Relaxed crystal structures

Ca3Zn2S5 (P3m1), relaxed in r2SCAN:
{"group": "P3m1", "cell": {"a": 3.966, "c": 16.246}, "sites": [["S", "1a", 0, 0, 0], ["Ca", "1c", "2/3", "1/3", 0.0862], ["S", "1b", "1/3", "2/3", 0.2003], ["Ca", "1a", 0, 0, 0.2921], ["S", "1c", "2/3", "1/3", 0.4057], ["Ca", "1b", "1/3", "2/3", 0.4974], ["S", "1a", 0, 0, 0.613], ["Zn", "1c", "2/3", "1/3", 0.675], ["S", "1c", "2/3", "1/3", 0.8116], ["Zn", "1a", 0, 0, 0.8641]]}

Ca3Zn2S5 (Pnma), relaxed in r2SCAN:
{"group": "Pnma", "cell": {"a": 32.147, "b": 3.93, "c": 6.926}, "sites": [["Ca", "4c", -0.0003, 0.25, 0.2514], ["Ca", "4c", 0.1039, 0.25, 0.9207], ["Ca", "4c", 0.1027, 0.75, 0.4105], ["Zn", "4c", 0.1797, 0.25, 0.5873], ["Zn", "4c", 0.2271, 0.25, 0.1941], ["S", "4c", 0.0517, 0.25, 0.5834], ["S", "4c", 0.0516, 0.75, 0.0812], ["S", "4c", 0.1551, 0.25, 0.2591], ["S", "4c", 0.1534, 0.75, 0.7378], ["S", "4c", 0.2503, 0.25, 0.5382]]}

Ca3Zn3Sc2S9 (C2/c), relaxed in r2SCAN:
{"group": "C2/c", "cell": {"a": 11.428, "b": 12.674, "c": 12.615, "beta": 127.64}, "sites": [["Ca", "4e", 0, 0.2586, 0.25], ["Ca", "8f", 0.3564, 0.2631, 0.2802], ["Sc", "8f", 0.3289, -0.0022, -0.0033], ["Zn", "4e", 0, 0.9821, 0.25], ["Zn", "8f", 0.3119, 0.983, 0.2324], ["S", "4e", 0, 0.5851, 0.25], ["S", "8f", 0.3237, 0.5924, 0.2365], ["S", "8f", 0.0518, 0.3723, 0.0754], ["S", "8f", 0.3645, 0.3643, 0.0769], ["S", "8f", 0.7249, 0.3628, 0.0688]]}

Ba3Zn3Sc2S9 (C2/c), no spin, relaxed in r2SCAN:
{"group": "C2/c", "cell": {"a": 12.176, "b": 13.56, "c": 12.804, "beta": 129.92}, "sites": [["Ba", "4e", 0, 0.2406, 0.25], ["Ba", "8f", 0.3521, 0.2523, 0.2791], ["Sc", "8f", 0.3297, -0.0007, -0.0064], ["Zn", "4e", 0, 0.9689, 0.25], ["Zn", "8f", 0.3147, 0.9733, 0.2299], ["S", "4e", 0, 0.567, 0.25], ["S", "8f", 0.3318, 0.5653, 0.2506], ["S", "8f", 0.0449, 0.3788, 0.0667], ["S", "8f", 0.3493, 0.3689, 0.0634], ["S", "8f", 0.7251, 0.3689, 0.0542]]}

CaZnZrS4 (P4122), relaxed in r2SCAN:
{"group": "P4_122", "cell": {"a": 7.656, "c": 10.688}, "sites": [["Ca", "4a", 0, 0.2493, 0], ["Zr", "4b", 0.5, 0.2399, 0], ["Zn", "4c", 0.2562, 0.2562, 0.375], ["S", "8d", -0.0081, 0.2677, 0.2615], ["S", "8d", 0.5059, 0.2684, 0.24]]}

Ca3Zn2S5 (Pnma), relaxed in r2SCAN:
{"group": "Pnma", "cell": {"a": 64.497, "b": 3.936, "c": 6.884}, "sites": [["Ca", "4c", 0.0258, 0.25, 0.5828], ["Ca", "4c", 0.0258, 0.75, 0.0822], ["Ca", "4c", 0.0772, 0.25, 0.2485], ["Ca", "4c", 0.0774, 0.75, 0.7466], ["Ca", "4c", 0.1291, 0.25, 0.919], ["Ca", "4c", 0.1287, 0.75, 0.408], ["Zn", "4c", 0.1666, 0.25, 0.5857], ["Zn", "4c", 0.1912, 0.25, 0.1953], ["Zn", "4c", 0.2118, 0.75, 0.7047], ["Zn", "4c", 0.2403, 0.75, 0.0969], ["S", "4c", 0, 0.25, 0.25], ["S", "4c", 0.0516, 0.25, 0.915], ["S", "4c", 0.0515, 0.75, 0.415], ["S", "4c", 0.1031, 0.25, 0.5806], ["S", "4c", 0.103, 0.75, 0.0794], ["S", "4c", 0.1549, 0.25, 0.2555], ["S", "4c", 0.1538, 0.75, 0.7384], ["S", "4c", 0.2018, 0.25, 0.5428], ["S", "4c", 0.2039, 0.75, 0.0505], ["S", "4c", 0.248, 0.75, 0.7486]]}

Ca3Zn2S5 (Pmn21), relaxed in r2SCAN:
{"group": "Pmn2_1", "cell": {"a": 3.917, "b": 39.598, "c": 5.622}, "sites": [["Ca", "2a", 0.5, 0.0258, 0], ["Ca", "2a", 0, 0.0771, 0.5], ["Ca", "2a", 0.5, 0.1288, 0], ["Ca", "2a", 0, 0.1799, 0.5001], ["Ca", "2a", 0.5, 0.2321, 0.0011], ["Ca", "2a", 0, 0.2821, 0.5036], ["Zn", "2a", 0, 0.3371, 0.1246], ["Zn", "2a", 0.5, 0.382, 0.6348], ["Zn", "2a", 0, 0.4298, 0.1403], ["Zn", "2a", 0.5, 0.4764, 0.6388], ["S", "2a", 0.5, 0.0257, 0.5], ["S", "2a", 0, 0.0772, 0], ["S", "2a", 0.5, 0.1286, 0.5], ["S", "2a", 0, 0.1802, 0], ["S", "2a", 0.5, 0.2315, 0.5003], ["S", "2a", 0, 0.2819, -0.008], ["S", "2a", 0.5, 0.3352, 0.3874], ["S", "2a", 0, 0.3831, 0.8772], ["S", "2a", 0.5, 0.4296, 0.3812], ["S", "2a", 0, 0.4765, 0.8811]]}
